Relaxed crystal structures

CsNaV2O6 (I4/m), relaxed in r2SCAN:
{"group": "I4/m", "cell": {"a": 8.279, "c": 10.987}, "sites": [["Cs", "4e", 0, 0, 0.2195], ["Na", "4d", 0, 0.5, 0.25], ["V", "8h", 0.228, 0.3687, 0], ["O", "8h", 0.2699, 0.5796, 0], ["O", "16i", 0.1262, 0.3208, 0.1233]]}

CsNaV2O6 (P-1), relaxed in r2SCAN:
{"group": "P-1", "cell": {"a": 7.409, "b": 7.97, "c": 7.788, "alpha": 118.65, "beta": 114.34, "gamma": 62.96}, "sites": [["Cs", "2i", 0.3143, 0.7571, 0.6614], ["Na", "2i", 0.3506, 0.3259, 0.8031], ["V", "2i", 0.1147, 0.7311, 0.1315], ["V", "2i", 0.2213, 0.1243, 0.2642], ["O", "2i", 0.01, 0.7491, 0.8861], ["O", "2i", 0.0393, 0.3069, 0.799], ["O", "2i", 0.1455, 0.9723, 0.3157], ["O", "2i", 0.3103, 0.2897, 0.4755], ["O", "2i", 0.3483, 0.5571, 0.1395], ["O", "2i", 0.4054, 0.974, 0.1412]]}

CsNaV2O6 (I4/mmm), relaxed in r2SCAN:
{"group": "I4/mmm", "cell": {"a": 8.042, "c": 11.528}, "sites": [["Cs", "4d", 0, 0.5, 0.25], ["Na", "4e", 0, 0, 0.3538], ["V", "8h", 0.2192, 0.2192, 0], ["O", "8i", 0.258, 0, 0], ["O", "16m", 0.1983, 0.1983, 0.3832]]}

RbNaV2O6 (P-1), relaxed in r2SCAN:
{"group": "P-1", "cell": {"a": 7.415, "b": 7.896, "c": 8.028, "alpha": 114.66, "beta": 117.67, "gamma": 62.42}, "sites": [["Rb", "2i", 0.289, 0.263, 0.8048], ["Na", "2i", 0.3103, 0.6372, 0.6209], ["V", "2i", 0.2005, 0.7477, 0.1853], ["V", "2i", 0.2415, 0.199, 0.2357], ["O", "2i", 0.0143, 0.2927, 0.0388], ["O", "2i", 0.1334, 0.7721, 0.3641], ["O", "2i", 0.2145, 0.3531, 0.4431], ["O", "2i", 0.2506, 0.9615, 0.2157], ["O", "2i", 0.4203, 0.556, 0.1736], ["O", "2i", 0.467, 0.1708, 0.2187]]}

RbNaV2O6 (P-1), relaxed in r2SCAN:
{"group": "P-1", "cell": {"a": 7.313, "b": 7.75, "c": 7.712, "alpha": 119.14, "beta": 114.26, "gamma": 60.77}, "sites": [["Rb", "2i", 0.3222, 0.7747, 0.6697], ["Na", "2i", 0.3401, 0.3411, 0.7972], ["V", "2i", 0.1237, 0.7331, 0.145], ["V", "2i", 0.2109, 0.1399, 0.263], ["O", "2i", 0.034, 0.7338, 0.891], ["O", "2i", 0.0425, 0.2948, 0.7888], ["O", "2i", 0.1448, 0.9867, 0.3273], ["O", "2i", 0.2984, 0.3151, 0.4692], ["O", "2i", 0.3644, 0.5451, 0.1599], ["O", "2i", 0.4008, 0.9752, 0.1351]]}

RbNaV2O6 (P-4), relaxed in r2SCAN:
{"group": "P-4", "cell": {"a": 8.162, "c": 6.353}, "sites": [["Rb", "2g", 0.5, 0, 0.6388], ["Na", "1b", 0, 0, 0.5], ["Na", "1c", 0.5, 0.5, 0], ["V", "4h", 0.2388, 0.1198, 0.0987], ["O", "4h", 0.2521, 0.054, 0.3429], ["O", "4h", 0.3939, 0.2373, 0.0373], ["O", "4h", 0.2292, 0.9534, -0.0847]]}
